Relaxed structures: P-31m SrSb2O6(11-20) on P63/mmc MoTe2(0001)

2 cells of SrSb2O6(11-20) on 9 of MoTe2(0001), with [1-101] along [11-20]; the film is strained by +0.6% and −0.5% in the plane and −0.1% along its normal. The learned potential PET-MAD placed the film on the substrate, for up to three pairs of terminations. DFT then relaxed up to 6 Å on each side of the interface, with the rest of the substrate held and the rest of the film rigid, and the same atoms of each slab alone.

The interface (36 Mo, 84 O, 28 Sb, 14 Sr and 72 Te atoms), relaxed in r2SCAN+rVV10:
234
Lattice="10.6375 0 0 -5.3187 9.2123 0 0 0 60.48" pbc="T T F"
Te 1.768 1.024 7.583
Te 5.314 1.024 7.583
Te 8.86 1.024 7.583
Te -0.005 4.094 7.583
Te 3.541 4.094 7.583
Te 7.087 4.094 7.583
Te -1.778 7.165 7.583
Te 1.768 7.165 7.583
Te 5.314 7.165 7.583
Mo -0.007 2.048 9.373
Mo 3.539 2.048 9.373
Mo 7.085 2.048 9.373
Mo -1.78 5.119 9.373
Mo 1.766 5.119 9.373
Mo 5.312 5.119 9.373
Mo -3.553 8.19 9.373
Mo -0.007 8.19 9.373
Mo 3.539 8.19 9.373
Te 1.767 1.024 11.167
Te 5.313 1.024 11.167
Te 8.859 1.024 11.167
Te -0.006 4.094 11.167
Te 3.54 4.094 11.167
Te 7.086 4.094 11.167
Te -1.779 7.165 11.167
Te 1.767 7.165 11.167
Te 5.313 7.165 11.167
Te 0 2.047 14.645
Te 3.546 2.047 14.645
Te 7.092 2.047 14.645
Te -1.773 5.118 14.645
Te 1.773 5.118 14.645
Te 5.319 5.118 14.645
Te -3.546 8.189 14.645
Te 0 8.189 14.645
Te 3.546 8.189 14.645
Mo 1.773 1.024 16.44
Mo 5.319 1.024 16.44
Mo 8.865 1.024 16.44
Mo 0 4.094 16.44
Mo 3.546 4.094 16.44
Mo 7.092 4.094 16.44
Mo -1.773 7.165 16.44
Mo 1.773 7.165 16.44
Mo 5.319 7.165 16.44
Te 0 2.047 18.235
Te 3.546 2.047 18.235
Te 7.092 2.047 18.235
Te -1.773 5.118 18.235
Te 1.773 5.118 18.235
Te 5.319 5.118 18.235
Te -3.546 8.189 18.235
Te 0 8.189 18.235
Te 3.546 8.189 18.235
Te 1.773 1.024 21.765
Te 5.319 1.024 21.765
Te 8.865 1.024 21.765
Te 0 4.094 21.765
Te 3.546 4.094 21.765
Te 7.092 4.094 21.765
Te -1.773 7.165 21.765
Te 1.773 7.165 21.765
Te 5.319 7.165 21.765
Mo 0 2.047 23.56
Mo 3.546 2.047 23.56
Mo 7.092 2.047 23.56
Mo -1.773 5.118 23.56
Mo 1.773 5.118 23.56
Mo 5.319 5.118 23.56
Mo -3.546 8.189 23.56
Mo 0 8.189 23.56
Mo 3.546 8.189 23.56
Te 1.773 1.024 25.355
Te 5.319 1.024 25.355
Te 8.865 1.024 25.355
Te 0 4.094 25.355
Te 3.546 4.094 25.355
Te 7.092 4.094 25.355
Te -1.773 7.165 25.355
Te 1.773 7.165 25.355
Te 5.319 7.165 25.355
Te 3.538 2.034 28.843
Te 7.106 2.054 28.843
Te 1.763 5.107 28.842
Te -0.001 2.034 28.86
Te -1.783 5.115 28.881
Te 5.313 5.106 28.873
Te -3.542 8.176 28.868
Te -0.008 8.174 28.868
Te 3.539 8.171 28.857
Mo 5.339 1.038 30.625
Mo 8.855 1.01 30.649
Mo 0.01 4.085 30.648
Mo 3.517 4.075 30.642
Mo 1.774 1.013 30.656
Mo 7.086 4.073 30.674
Mo 1.769 7.137 30.654
Mo -1.779 7.161 30.683
Mo 5.314 7.164 30.654
Te -0.013 2.037 32.435
Te 3.566 2.023 32.422
Te -1.771 5.093 32.437
Te 5.275 5.109 32.422
Te 0.01 8.226 32.422
Te 3.533 8.166 32.43
Te 7.099 2.027 32.466
Te 1.769 5.098 32.466
Te -3.557 8.188 32.465
O 9.596 0.478 35.019
O 1.883 2.212 34.99
O 6.998 4.981 35.022
O -0.66 6.643 35.02
O 4.636 3.231 35.569
O 2.009 7.831 35.581
Sr 1.198 0.015 36.024
Sb 8.038 0.415 36.019
Sb 2.723 3.509 36.014
Sb 5.415 5.011 35.988
Sb 0.076 8.045 35.985
Sr -1.444 4.556 36.065
O 6.069 0.72 36.238
O 3.446 5.363 36.253
O 8.349 2.218 36.929
O 1.009 4.131 36.935
O 5.749 6.826 36.885
O -1.668 8.665 36.871
O 2.953 2.653 37.761
O 5.976 4.412 37.767
O 0.306 7.275 37.772
O 3.328 9.015 37.776
O 0.413 1.354 37.95
O -2.233 5.939 37.968
Sr 5.276 2.148 38.47
Sr 2.614 6.751 38.478
Sb 9.177 1.53 38.613
Sb 1.197 3.066 38.614
Sb 6.522 6.135 38.6
Sb -1.459 7.667 38.6
O -0.717 3.31 39.136
O -3.373 7.918 39.124
O 4.469 0.067 39.59
O 7.478 1.803 39.602
O 1.812 4.674 39.603
O 4.823 6.412 39.592
O 9.593 0.529 40.279
O 1.849 2.209 40.281
O 6.929 5.133 40.274
O -0.809 6.819 40.279
O 4.426 3.606 40.602
O 1.767 8.212 40.602
Sb 7.861 0.732 41.241
Sb 2.547 3.808 41.244
Sr -1.443 4.572 41.243
Sb 5.201 5.338 41.241
Sb -0.112 8.415 41.244
Sr -4.103 9.178 41.243
O 5.981 0.933 41.881
O 3.321 5.54 41.881
O 8.481 2.358 42.229
O 0.843 4.112 42.24
O 5.822 6.964 42.229
O -1.817 8.718 42.24
O 2.919 2.732 42.885
O 5.912 4.486 42.894
O 0.26 7.339 42.885
O 3.253 9.092 42.894
O 0.437 1.303 43.241
O -2.222 5.909 43.241
Sb 9.196 1.505 43.883
Sr 5.205 2.269 43.882
Sb 1.212 3.035 43.88
Sb 6.537 6.111 43.883
Sr 2.546 6.875 43.882
Sb -1.447 7.641 43.88
O -0.668 3.236 44.52
O -3.327 7.843 44.52
O 4.492 0.055 44.868
O 7.491 1.809 44.879
O 1.833 4.661 44.868
O 4.832 6.415 44.879
O 9.567 0.429 45.524
O 1.923 2.183 45.534
O 6.908 5.035 45.524
O -0.736 6.789 45.534
O 4.426 3.606 45.88
O 1.767 8.212 45.88
Sb 7.861 0.732 46.519
Sb 2.547 3.808 46.522
Sr -1.443 4.572 46.521
Sb 5.201 5.338 46.519
Sb -0.112 8.415 46.522
Sr -4.103 9.178 46.521
O 5.981 0.933 47.16
O 3.321 5.54 47.16
O 8.481 2.358 47.508
O 0.843 4.112 47.518
O 5.822 6.964 47.508
O -1.817 8.718 47.518
O 2.92 2.749 48.174
O 5.939 4.486 48.169
O 0.261 7.355 48.174
O 3.279 9.092 48.169
O 0.458 1.289 48.57
O -2.201 5.895 48.57
Sb 9.2 1.501 49.166
Sb 1.217 3.041 49.17
Sb 6.54 6.107 49.166
Sb -1.442 7.647 49.17
Sr 5.138 2.389 49.263
Sr 2.479 6.995 49.263
O -0.667 3.23 49.823
O -3.327 7.836 49.823
O 4.409 0.156 50.028
O 7.438 1.897 50.017
O 1.75 4.763 50.028
O 4.778 6.504 50.017
O 9.429 0.471 50.867
O 1.999 2.325 50.869
O 6.769 5.077 50.867
O -0.66 6.931 50.869
O 4.325 3.804 51.509
O 1.666 8.41 51.509
Sb 7.682 1.07 51.776
Sb 2.355 4.135 51.784
Sr -1.378 4.481 51.847
Sb 5.023 5.676 51.776
Sb -0.304 8.741 51.784
Sr -4.037 9.087 51.847
O 5.772 1.298 52.255
O 3.112 5.904 52.255
O 8.477 2.36 52.841
O 5.818 6.966 52.841
O 0.846 4.087 52.856
O -1.813 8.693 52.856

The strained slab of P-31m SrSb2O6(11-20) alone (84 O, 28 Sb and 14 Sr atoms), relaxed in r2SCAN+rVV10:
126
Lattice="10.6375 0 0 -5.3187 9.2123 0 0 0 32" pbc="T T F"
O 9.58 0.396 7.051
O 1.97 2.147 7.054
O 6.922 5.003 7.051
O -0.689 6.753 7.054
O 4.686 3.16 7.764
O 2.026 7.765 7.768
Sr 1.179 0.021 8.064
Sb 8.081 0.357 8.122
Sb 2.756 3.426 8.123
Sr -1.48 4.627 8.065
Sb 5.422 4.963 8.121
Sb 0.097 8.032 8.124
O 6.109 0.696 8.307
O 3.45 5.302 8.307
O 8.39 2.184 9.005
O 1.021 4.075 9.007
O 5.73 6.79 9.005
O -1.64 8.68 9.007
O 2.962 2.62 9.893
O 6.02 4.381 9.89
O 0.301 7.226 9.895
O 3.361 8.989 9.891
O 0.425 1.333 10.046
O -2.235 5.939 10.046
Sr 2.632 6.719 10.548
Sr 5.29 2.114 10.553
Sb 9.189 1.516 10.714
Sb 1.2 3.049 10.716
Sb 6.529 6.121 10.713
Sb -1.46 7.655 10.716
O -0.709 3.292 11.245
O -3.37 7.897 11.245
O 4.48 0.05 11.702
O 7.486 1.78 11.699
O 1.822 4.657 11.701
O 4.826 6.386 11.698
O 9.602 0.52 12.387
O 1.846 2.195 12.391
O 6.943 5.126 12.387
O -0.815 6.801 12.392
O 4.434 3.587 12.709
O 1.775 8.194 12.709
Sb 7.869 0.713 13.348
Sb 5.21 5.319 13.348
Sb 2.555 3.79 13.351
Sr -1.435 4.553 13.35
Sb -0.104 8.396 13.351
Sr -4.095 9.159 13.35
O 5.989 0.915 13.989
O 3.329 5.521 13.989
O 8.489 2.339 14.337
O 0.851 4.093 14.348
O 5.83 6.945 14.337
O -1.808 8.699 14.348
O 2.927 2.714 14.992
O 5.92 4.468 15.002
O 0.268 7.32 14.992
O 3.261 9.074 15.002
O 0.445 1.284 15.348
O -2.214 5.89 15.348
Sb 9.204 1.487 15.991
Sr 5.213 2.25 15.989
Sb 1.22 3.016 15.988
Sb 6.545 6.093 15.991
Sr 2.554 6.856 15.989
Sb -1.439 7.623 15.988
O -0.66 3.218 16.628
O -3.319 7.824 16.628
O 4.5 0.036 16.976
O 7.499 1.79 16.987
O 1.841 4.642 16.976
O 4.84 6.396 16.987
O 9.575 0.411 17.631
O 1.931 2.165 17.641
O 6.916 5.017 17.631
O -0.728 6.771 17.641
O 4.434 3.587 17.987
O 1.775 8.194 17.987
Sb 7.869 0.713 18.627
Sb 2.555 3.79 18.63
Sr -1.435 4.553 18.629
Sb 5.21 5.319 18.627
Sb -0.104 8.396 18.63
Sr -4.095 9.159 18.629
O 5.989 0.915 19.267
O 3.329 5.521 19.267
O 8.489 2.339 19.615
O 0.851 4.093 19.626
O 5.83 6.945 19.615
O -1.808 8.699 19.626
O 2.928 2.731 20.282
O 5.947 4.467 20.276
O 0.269 7.337 20.282
O 3.287 9.074 20.276
O 0.466 1.27 20.677
O -2.193 5.877 20.677
Sb 9.207 1.483 21.274
Sb 1.225 3.023 21.278
Sb 6.548 6.089 21.274
Sb -1.434 7.629 21.278
Sr 5.146 2.371 21.371
Sr 2.487 6.977 21.371
O -0.659 3.212 21.931
O -3.319 7.818 21.931
O 4.417 0.138 22.135
O 7.446 1.879 22.125
O 1.758 4.744 22.135
O 4.786 6.485 22.125
O 9.437 0.452 22.975
O 2.007 2.307 22.976
O 6.777 5.058 22.975
O -0.652 6.913 22.976
O 4.333 3.785 23.617
O 1.674 8.391 23.617
Sb 7.69 1.052 23.884
Sb 2.363 4.116 23.892
Sb 5.031 5.658 23.884
Sb -0.296 8.723 23.892
Sr -1.37 4.462 23.955
Sr -4.029 9.069 23.955
O 5.78 1.28 24.363
O 3.12 5.886 24.363
O 8.486 2.341 24.948
O 5.826 6.947 24.948
O 0.854 4.068 24.964
O -1.805 8.674 24.964
